Relaxed point defects in HfMgN2 (I41/amd)

Each is one defect in a periodic cell, named by the atoms that it adds and removes. Nearby atoms may have rearranged, and its site needn't be the most stable one. Unless it was free, the lattice is the bulk crystal's, which may come from another functional.

One interstitial H atom (HHf6Mg6N12), relaxed in r2SCAN with the lattice free:
25
Lattice="2.2116 -2.1911 4.5457 -8.8679 -4.442 -0.0184 22.1649 4.4514 0.0097" pbc="T T T"
Mg 2.222 -2.189 0.029
Hf 8.776 0.005 -0.002
Hf 13.386 0.087 -0.007
N 17.74 2.257 0.039
N -0.029 -2.192 0.066
N 13.295 2.245 0.061
H 11.171 -0.581 0.709
N -4.436 -4.406 2.182
Hf -0.028 -2.173 2.209
N 8.86 0.045 2.203
N 13.273 0.037 2.217
Hf 17.717 2.234 2.241
Mg -2.234 -4.404 2.262
N 2.204 -2.175 2.346
Hf 4.445 -2.18 2.255
N 6.642 -2.183 2.317
Mg 15.511 0.042 2.284
N 19.938 2.311 2.336
Mg 11.067 0.11 2.517
Mg -0.049 -4.513 4.415
N 4.427 -2.167 4.484
Hf 6.635 -2.183 4.531
N 8.854 -2.19 4.464
N 13.28 -2.136 4.458
Mg 17.73 0.058 4.537
